Relaxed structures: Fm-3m ErSb(100) on Fm-3m RbH(100)

5 cells of ErSb(100) on 5 of RbH(100), with [03-1] along [01-3]; the film is strained by −2.6% and −2.6% in the plane and +0.5% along its normal. The learned potential PET-MAD placed the film on the substrate, for up to three pairs of terminations. DFT then relaxed up to 6 Å on each side of the interface, with the rest of the substrate held and the rest of the film rigid, and the same atoms of each slab alone.

The interface (20 Er, 35 H, 35 Rb and 20 Sb atoms), relaxed in r2SCAN+rVV10:
110
Lattice="4.2148 8.4297 0 -8.4297 4.2148 0 0 0 44.8" pbc="T T F"
Rb -4.216 4.213 6.926
Rb -0.001 4.213 6.926
Rb -4.216 8.428 6.926
Rb -0.001 8.428 6.926
Rb 4.214 8.428 6.926
H -2.113 2.103 7
H -6.328 6.318 7
H -2.113 6.318 7
H 2.102 6.318 7
H -2.113 10.533 7
H -0.002 0.002 9.891
Rb -2.098 2.116 9.906
H -4.217 4.217 9.891
H -0.002 4.217 9.891
Rb -6.313 6.33 9.906
Rb -2.098 6.331 9.906
Rb 2.117 6.331 9.906
H -4.217 8.431 9.891
H -0.002 8.431 9.891
Rb -2.098 10.545 9.906
Rb 0 0 12.886
H -2.107 2.107 12.886
Rb -4.215 4.215 12.886
Rb 0 4.215 12.886
H -6.322 6.322 12.886
H -2.107 6.322 12.886
H 2.107 6.322 12.886
Rb -4.215 8.43 12.886
Rb 0 8.43 12.886
H -2.107 10.537 12.886
H 0 0 15.866
Rb -2.107 2.107 15.866
H -4.215 4.215 15.866
H 0 4.215 15.866
Rb -6.322 6.322 15.866
Rb -2.107 6.322 15.866
Rb 2.107 6.322 15.866
H -4.215 8.43 15.866
H 0 8.43 15.866
Rb -2.107 10.537 15.866
Rb 0 0 18.847
H -2.107 2.107 18.847
Rb -4.215 4.215 18.847
Rb 0 4.215 18.847
H -6.322 6.322 18.847
H -2.107 6.322 18.847
H 2.107 6.322 18.847
Rb -4.215 8.43 18.847
Rb 0 8.43 18.847
H -2.107 10.537 18.847
Rb 2.054 6.335 21.66
H -0.022 4.088 21.813
Rb -2.066 6.313 21.789
Rb -6.29 6.357 21.802
H -4.223 8.41 21.757
H -0.02 8.541 21.826
Rb -2.163 10.479 21.806
Rb -2.099 2.062 21.875
H -8.344 4.263 21.869
H -4.303 4.132 22.184
H 2.083 6.326 24.265
H -2.135 6.372 24.478
Rb 0.05 4.484 24.936
Rb -4.313 8.44 24.898
Rb -4.216 12.225 24.973
Rb 0.085 8.26 25.106
Rb -4.044 4.531 25.38
H -1.67 1.255 26.131
H -2.766 10.218 26.147
H -6.399 7.348 26.171
Sb 2.358 6.421 28.1
Er -1.418 0.986 28.277
Sb -1.021 3.946 28.326
Sb -6.842 4.695 28.267
Sb -3.47 7.194 28.287
Er -6.45 7.64 28.291
Er -3.064 10.186 28.294
Sb -0.132 9.812 28.369
Er -0.543 6.848 28.707
Er -3.936 4.3 28.821
Er -6.91 4.733 31.412
Er 2.419 6.407 31.375
Er -3.521 7.291 31.446
Sb -1.405 0.924 31.484
Er -0.957 3.854 31.455
Sb -6.455 7.68 31.482
Er -0.136 9.78 31.468
Sb -3.087 10.213 31.492
Sb -0.549 6.825 31.611
Sb -3.931 4.316 31.668
Sb -0.978 3.884 34.526
Sb -6.879 4.727 34.526
Sb 2.394 6.413 34.526
Sb -3.507 7.256 34.526
Sb -0.135 9.785 34.526
Er -1.399 0.932 34.623
Er -3.928 4.304 34.623
Er -0.556 6.833 34.623
Er -6.457 7.676 34.623
Er -3.085 10.205 34.623
Er -0.98 3.883 37.531
Er -6.881 4.726 37.531
Er 2.392 6.412 37.531
Er -3.509 7.255 37.531
Er -0.137 9.784 37.531
Sb -1.4 0.933 37.845
Sb -3.929 4.305 37.845
Sb -0.557 6.834 37.845
Sb -6.457 7.677 37.845
Sb -3.086 10.206 37.845

The strained slab of Fm-3m ErSb(100) alone (20 Er and 20 Sb atoms), relaxed in r2SCAN+rVV10:
40
Lattice="4.2148 8.4297 0 -8.4297 4.2148 0 0 0 23.04" pbc="T T F"
Sb -0.98 3.88 6.775
Sb -6.88 4.723 6.775
Sb 2.392 6.409 6.774
Sb -3.509 7.252 6.775
Sb -0.137 9.781 6.775
Er -1.401 0.93 7.056
Er -3.93 4.302 7.056
Er -0.558 6.831 7.056
Er -6.459 7.674 7.056
Er -3.087 10.203 7.056
Er -0.979 3.88 9.935
Er -6.88 4.723 9.935
Er 2.393 6.409 9.935
Er -3.508 7.252 9.935
Er -0.136 9.781 9.935
Sb -1.401 0.93 10.047
Sb -3.93 4.302 10.047
Sb -0.558 6.83 10.047
Sb -6.458 7.673 10.047
Sb -3.087 10.202 10.047
Sb -0.98 3.88 13.023
Sb -6.88 4.723 13.023
Sb 2.392 6.409 13.023
Sb -3.509 7.252 13.023
Sb -0.137 9.781 13.023
Er -1.401 0.928 13.12
Er -3.93 4.3 13.12
Er -0.558 6.829 13.12
Er -6.459 7.672 13.12
Er -3.087 10.201 13.12
Er -0.982 3.879 16.029
Er -6.883 4.722 16.029
Er 2.39 6.408 16.029
Er -3.511 7.251 16.029
Er -0.139 9.78 16.029
Sb -1.402 0.929 16.342
Sb -3.93 4.301 16.342
Sb -0.559 6.83 16.342
Sb -6.459 7.673 16.342
Sb -3.088 10.202 16.342
